Relaxed structures from a DFT study of a free-standing (112) film of 8 cation layers cut from tetragonal (P42/nmc) Hf0.5Zr0.5O2; indexed on a 3.6 × 3.6 × 5.2 Å cell, Hf and Zr in alternate planes, with 1 × (O added as a peroxide) on each face per 37 Å² cell

They can include metastable forms, forms that only their symmetry keeps from distorting, and reference structures, such as a clean host or a free molecule. Many lattices were held, and may come from another functional. Learned potentials proposed many of the starting structures, and made any amorphous part.

A film (8 Hf, 34 O and 8 Zr atoms), relaxed in r2SCAN+rVV10:
50
Lattice="5.0625 0 0 0 7.2434 0 0 0 28" pbc="T T F"
O 2.007 2.174 6.983
O 4.532 5.053 7.113
O 4.539 6.516 7.079
Zr 2.891 0.558 7.778
Hf 2.869 3.821 7.797
O 2.067 5.814 7.809
O 4.241 2.235 7.923
Zr 0.367 5.791 9.012
O 1.477 3.711 9.265
O 1.547 0.691 9.396
O 4.068 0.147 9.536
O 4 4.239 9.609
Hf 0.098 2.178 9.676
O 1.282 5.76 10.893
O 3.744 2.115 11.128
Hf 2.6 0.35 11.259
Zr 2.606 4.115 11.264
O 1.265 2.397 11.47
O 3.656 5.939 11.696
O 1.301 0.249 12.866
O 3.846 3.869 12.977
Zr 0.031 2.268 13.12
Hf 0.028 5.889 13.136
O 1.351 4.313 13.187
O 3.85 0.632 13.272
O 1.32 2.139 14.727
O 3.88 5.7 14.812
Zr 2.563 0.499 14.881
Hf 2.56 4.123 14.861
O 1.312 6.146 15.021
O 3.835 2.522 15.135
O 1.131 4.076 16.304
O 3.8 0.372 16.529
Hf 0.074 2.422 16.739
Zr 0.077 5.898 16.736
O 1.218 0.656 16.87
O 3.82 4.255 17.109
Hf 2.632 0.596 18.324
O 1.471 5.776 18.391
O 1.542 2.625 18.464
O 4.083 2.08 18.602
O 4.011 6.304 18.737
Zr 2.902 4.226 18.989
O 1.714 0.537 20.077
Zr 0.364 2.215 20.221
O 4.601 4.201 20.192
Hf 0.341 6.196 20.203
O 2.012 3.5 20.922
O 2.004 4.963 20.886
O 4.542 0.599 21.017

A film (8 Hf, 34 O and 8 Zr atoms), relaxed in r2SCAN+rVV10:
50
Lattice="5.0625 0 0 0 7.2434 0 0 0 28.6" pbc="T T F"
O 1.84 2.182 7.023
O 4.382 5.066 7.116
O 4.386 6.53 7.093
Zr 2.736 0.565 7.802
Hf 2.721 3.833 7.811
O 1.915 5.821 7.82
O 4.094 2.241 7.917
Zr 0.213 5.802 9.018
O 1.335 3.73 9.291
O 1.386 0.675 9.414
O 3.918 0.156 9.553
O 3.857 4.26 9.597
Hf 5.01 2.188 9.669
O 3.538 2.154 11.048
O 1.038 5.754 10.962
Hf 2.45 0.403 11.288
Zr 2.47 4.087 11.272
O 1.103 2.368 11.479
O 3.444 5.933 11.675
O 3.798 3.854 12.912
O 1.213 0.243 12.957
Hf 4.998 5.88 12.953
O 3.751 0.658 13.192
Zr 5.059 2.243 13.212
O 1.296 4.326 13.216
O 4.01 5.69 14.74
O 1.34 2.153 14.761
Hf 2.604 4.171 14.823
Zr 2.635 0.525 14.969
O 3.879 2.555 15.085
O 1.536 6.07 15.199
O 4.185 0.454 16.289
O 1.463 3.949 16.541
Hf 0.103 2.336 16.739
Zr 0.12 5.972 16.695
O 4.04 4.255 16.923
O 1.507 0.738 16.98
O 3.772 2.137 18.37
Zr 2.645 4.209 18.411
O 3.659 6.262 18.445
O 1.139 5.732 18.598
Hf 2.407 0.618 18.839
O 1.229 2.672 18.786
O 3.807 4.196 20.042
Hf 4.842 6.112 20.181
O 1.019 0.532 20.255
Zr 4.875 2.32 20.266
O 3.652 0.595 20.555
O 0.774 4.949 21.48
O 0.713 3.528 21.577

A film (8 Hf, 34 O and 8 Zr atoms), relaxed in r2SCAN+rVV10:
50
Lattice="5.0625 0 0 0 7.2434 0 0 0 27.9" pbc="T T F"
O 1.851 2.174 6.987
O 4.386 5.061 7.1
O 4.39 6.525 7.07
Zr 2.742 0.559 7.778
Hf 2.722 3.827 7.782
O 1.918 5.82 7.798
O 4.093 2.242 7.907
Zr 0.218 5.797 9.002
O 1.328 3.724 9.249
O 1.391 0.676 9.397
O 3.918 0.146 9.53
O 3.847 4.259 9.585
Hf 5.015 2.178 9.657
O 1.061 5.738 10.933
O 3.569 2.132 11.062
Zr 2.461 4.099 11.232
Hf 2.45 0.397 11.269
O 1.112 2.411 11.45
O 3.457 5.949 11.694
O 1.113 0.292 12.842
O 3.746 3.854 12.901
Hf 4.993 5.895 13.004
O 3.679 0.674 13.225
Zr 5.023 2.238 13.172
O 1.231 4.297 13.182
Hf 2.56 4.169 14.736
O 1.298 2.127 14.762
O 3.937 5.69 14.776
Zr 2.632 0.532 15.008
O 1.427 6.112 15.043
O 3.852 2.595 15.088
O 4.239 0.485 16.239
O 1.518 3.996 16.496
Hf 0.12 2.324 16.719
Zr 0.146 6.003 16.69
O 1.558 0.671 17.018
O 4.171 4.23 17.012
Zr 2.646 4.192 18.335
O 3.814 2.098 18.378
O 3.762 6.299 18.419
O 1.235 5.764 18.575
O 1.269 2.624 18.685
Hf 2.384 0.594 18.953
O 3.584 4.192 20.074
Hf 4.925 5.872 20.136
O 0.697 0.553 20.181
Zr 4.965 2.574 20.204
O 3.267 1.309 20.846
O 0.792 4.244 20.913
O 3.271 7.083 20.864
